Relaxed structures: Fm-3m GeTe(100) on P63/mmc Na3As(0001)

6 cells of GeTe(100) on 5 of Na3As(0001), with [01-1] along [1-100]; the film is strained by +3.2% and −0.7% in the plane and +0.1% along its normal. The learned potential PET-MAD placed the film on the substrate, for up to three pairs of terminations. DFT then relaxed up to 6 Å on each side of the interface, with the rest of the substrate held and the rest of the film rigid, and the same atoms of each slab alone.

The interface (25 As, 48 Ge, 75 Na and 48 Te atoms), relaxed in r2SCAN+rVV10:
196
Lattice="0 8.6788 0 -12.5268 -4.3394 0 0 0 57.6" pbc="T T F"
Na -12.525 -1.445 6.802
Na -7.514 -1.445 6.802
Na -10.019 2.894 6.802
Na -5.009 2.894 6.802
Na -2.503 7.234 6.802
As -10.021 -2.895 8.231
As -7.516 1.444 8.231
As -2.505 1.444 8.231
As -5.01 5.784 8.231
As 0 5.784 8.231
Na -10.02 -0.002 8.312
Na -5.009 -0.002 8.312
Na -12.525 4.338 8.312
Na -7.515 4.338 8.312
Na -2.504 4.338 8.312
Na -7.522 -1.451 9.799
Na -10.027 2.888 9.799
Na -5.016 2.888 9.799
Na -0.006 2.888 9.799
Na -2.511 7.228 9.799
Na -10.034 -2.895 11.216
Na -7.528 1.445 11.216
Na -2.518 1.445 11.216
Na -5.023 5.784 11.216
Na -0.012 5.784 11.216
As -7.516 -1.446 12.735
Na -10.021 0 12.735
Na -5.011 0 12.735
Na 0 0 12.735
As -10.021 2.893 12.735
As -5.011 2.893 12.735
As 0 2.893 12.735
Na -7.516 4.339 12.735
Na -2.505 4.339 12.735
As -2.505 7.232 12.735
Na -10.021 -2.893 14.245
Na -7.516 1.446 14.245
Na -2.505 1.446 14.245
Na -5.011 5.786 14.245
Na 0 5.786 14.245
Na -7.516 -1.446 15.69
Na -10.021 2.893 15.69
Na -5.011 2.893 15.69
Na 0 2.893 15.69
Na -2.505 7.232 15.69
As -10.021 -2.893 17.2
Na -10.021 0 17.2
Na -5.011 0 17.2
Na 0 0 17.2
As -7.516 1.446 17.2
As -2.505 1.446 17.2
Na -7.516 4.339 17.2
Na -2.505 4.339 17.2
As -5.011 5.786 17.2
As 0 5.786 17.2
Na -7.516 -1.446 18.71
Na -10.021 2.893 18.71
Na -5.011 2.893 18.71
Na 0 2.893 18.71
Na -2.505 7.232 18.71
Na -10.021 -2.893 20.154
Na -7.516 1.446 20.154
Na -2.505 1.446 20.154
Na -5.011 5.786 20.154
Na 0 5.786 20.154
As -7.516 -1.446 21.664
Na -10.021 0 21.664
Na -5.011 0 21.664
Na 0 0 21.664
As -10.021 2.893 21.664
As -5.011 2.893 21.664
As 0 2.893 21.664
Na -7.516 4.339 21.664
Na -2.505 4.339 21.664
As -2.505 7.232 21.664
Na -10.1 -2.786 23.071
Na -12.493 1.429 23.122
Na -4.868 5.86 23.108
Na -7.495 1.417 23.247
Na -2.56 1.372 23.21
Na -7.428 -2.028 24.565
Na -5.023 3.108 24.577
Na -0.06 2.849 24.724
Na -10.236 3.277 24.66
Na -2.393 7.067 24.661
Na -9.92 0.124 25.358
As -10.047 -2.711 25.953
As -12.449 1.529 25.997
As -4.95 5.708 26.004
Na -5.159 -0.123 26.325
As -2.64 1.382 26.302
As -7.529 1.559 26.409
Na -2.306 4.313 26.641
Na -12.481 -4.211 26.787
Na -7.713 4.461 26.898
Na -5.049 3.07 27.403
Na -7.925 -1.233 27.569
Na -2.699 7.191 27.606
Na -11.66 -0.854 27.718
Na -10.186 2.347 27.671
Ge -2.903 1.582 28.815
Ge -7.36 1.617 28.991
Te -5.219 -0.129 29.638
Te -1.021 -0.159 29.916
Te -9.491 -0.07 29.937
Te -1.235 4.146 30.007
Te -9.392 4.182 30.041
Ge -11.429 -2.678 30.095
Ge -11.77 1.71 30.128
Ge -7.293 6.022 30.128
Te -5.335 4.124 30.171
Ge -3.356 5.969 30.165
Ge -5.3 -0.279 32.649
Te -11.541 -2.316 32.846
Te -7.369 -2.274 32.835
Ge -9.446 -0.328 32.84
Ge -1.181 -0.336 32.881
Te -11.58 2.023 32.879
Ge -9.445 3.88 32.884
Ge -1.168 3.879 32.881
Te -3.228 6.395 32.864
Te -7.388 1.993 32.96
Te -3.205 1.993 32.953
Ge -5.312 3.833 32.986
Ge -11.558 -2.336 35.902
Ge -7.383 -2.336 35.902
Te -9.47 -0.167 35.902
Te -5.295 -0.167 35.902
Te -1.119 -0.167 35.902
Ge -11.558 2.003 35.902
Ge -7.383 2.003 35.902
Ge -3.207 2.003 35.902
Te -9.47 4.173 35.902
Te -5.295 4.173 35.902
Te -1.119 4.173 35.902
Ge -3.207 6.342 35.902
Te -11.558 -2.336 38.877
Te -7.383 -2.336 38.877
Ge -9.47 -0.167 38.877
Ge -5.295 -0.167 38.877
Ge -1.119 -0.167 38.877
Te -11.558 2.003 38.877
Te -7.383 2.003 38.877
Te -3.207 2.003 38.877
Ge -9.47 4.173 38.877
Ge -5.295 4.173 38.877
Ge -1.119 4.173 38.877
Te -3.207 6.342 38.877
Ge -11.558 -2.336 41.852
Ge -7.383 -2.336 41.852
Te -9.47 -0.167 41.852
Te -5.295 -0.167 41.852
Te -1.119 -0.167 41.852
Ge -11.558 2.003 41.852
Ge -7.383 2.003 41.852
Ge -3.207 2.003 41.852
Te -9.47 4.173 41.852
Te -5.295 4.173 41.852
Te -1.119 4.173 41.852
Ge -3.207 6.342 41.852
Te -11.558 -2.336 44.828
Te -7.383 -2.336 44.828
Ge -9.47 -0.167 44.828
Ge -5.295 -0.167 44.828
Ge -1.119 -0.167 44.828
Te -11.558 2.003 44.828
Te -7.383 2.003 44.828
Te -3.207 2.003 44.828
Ge -9.47 4.173 44.828
Ge -5.295 4.173 44.828
Ge -1.119 4.173 44.828
Te -3.207 6.342 44.828
Te -9.468 -0.304 47.9
Te -5.292 -0.304 47.9
Te -1.117 -0.304 47.9
Te -9.468 4.035 47.9
Te -5.292 4.035 47.9
Te -1.117 4.035 47.9
Ge -11.558 -2.216 47.998
Ge -7.383 -2.216 47.998
Ge -11.558 2.124 47.998
Ge -7.383 2.124 47.998
Ge -3.207 2.124 47.998
Ge -3.207 6.463 47.998
Ge -9.473 0.016 50.674
Ge -5.298 0.016 50.674
Ge -1.122 0.016 50.674
Ge -9.473 4.355 50.674
Ge -5.298 4.355 50.674
Ge -1.122 4.355 50.674
Te -11.56 -2.488 50.824
Te -7.384 -2.488 50.824
Te -11.56 1.852 50.824
Te -7.384 1.852 50.824
Te -3.208 1.852 50.824
Te -3.208 6.191 50.824

The strained slab of Fm-3m GeTe(100) alone (48 Ge and 48 Te atoms), relaxed in r2SCAN+rVV10:
96
Lattice="0 8.6788 0 -12.5268 -4.3394 0 0 0 34.56" pbc="T T F"
Te -9.478 -0.382 6.837
Te -5.302 -0.383 6.838
Te -1.125 -0.384 6.837
Te -9.477 3.957 6.837
Te -5.301 3.957 6.836
Te -1.126 3.957 6.836
Ge -11.553 -2.22 7.024
Ge -7.378 -2.221 7.023
Ge -11.552 2.119 7.022
Ge -7.376 2.119 7.024
Ge -3.201 2.12 7.023
Ge -3.201 6.458 7.022
Ge -9.461 -0.115 9.654
Ge -5.285 -0.116 9.654
Ge -1.11 -0.116 9.654
Ge -9.46 4.224 9.655
Ge -5.285 4.224 9.653
Ge -1.11 4.224 9.654
Te -11.57 -2.536 9.771
Te -7.394 -2.535 9.771
Te -11.57 1.805 9.77
Te -7.394 1.804 9.771
Te -3.219 1.804 9.771
Te -3.219 6.144 9.771
Ge -11.561 -2.427 12.821
Ge -7.385 -2.427 12.821
Te -9.473 -0.257 12.821
Te -5.298 -0.257 12.821
Te -1.122 -0.257 12.821
Ge -11.561 1.912 12.821
Ge -7.385 1.912 12.821
Ge -3.21 1.912 12.821
Te -9.473 4.082 12.821
Te -5.298 4.082 12.821
Te -1.122 4.082 12.821
Ge -3.21 6.252 12.821
Te -11.561 -2.427 15.796
Te -7.385 -2.427 15.796
Ge -9.473 -0.257 15.796
Ge -5.298 -0.257 15.796
Ge -1.122 -0.257 15.796
Te -11.561 1.912 15.796
Te -7.385 1.912 15.796
Te -3.21 1.912 15.796
Ge -9.473 4.082 15.796
Ge -5.298 4.082 15.796
Ge -1.122 4.082 15.796
Te -3.21 6.252 15.796
Ge -11.561 -2.427 18.772
Ge -7.385 -2.427 18.772
Te -9.473 -0.257 18.772
Te -5.298 -0.257 18.772
Te -1.122 -0.257 18.772
Ge -11.561 1.912 18.772
Ge -7.385 1.912 18.772
Ge -3.21 1.912 18.772
Te -9.473 4.082 18.772
Te -5.298 4.082 18.772
Te -1.122 4.082 18.772
Ge -3.21 6.252 18.772
Te -11.561 -2.427 21.747
Te -7.385 -2.427 21.747
Ge -9.473 -0.257 21.747
Ge -5.298 -0.257 21.747
Ge -1.122 -0.257 21.747
Te -11.561 1.912 21.747
Te -7.385 1.912 21.747
Te -3.21 1.912 21.747
Ge -9.473 4.082 21.747
Ge -5.298 4.082 21.747
Ge -1.122 4.082 21.747
Te -3.21 6.252 21.747
Te -9.471 -0.395 24.819
Te -5.295 -0.395 24.819
Te -9.471 3.945 24.819
Te -5.295 3.945 24.819
Te -1.12 3.945 24.819
Te -1.12 8.284 24.819
Ge -11.561 -2.307 24.918
Ge -7.386 -2.307 24.918
Ge -11.561 2.033 24.918
Ge -7.386 2.033 24.918
Ge -3.21 2.033 24.918
Ge -3.21 6.372 24.918
Ge -9.476 -0.075 27.593
Ge -5.3 -0.075 27.593
Ge -1.125 -0.075 27.593
Ge -9.476 4.265 27.593
Ge -5.3 4.265 27.593
Ge -1.125 4.265 27.593
Te -11.562 -2.579 27.744
Te -11.562 1.761 27.744
Te -7.387 1.761 27.744
Te -3.211 1.761 27.744
Te -7.387 6.1 27.744
Te -3.211 6.1 27.744
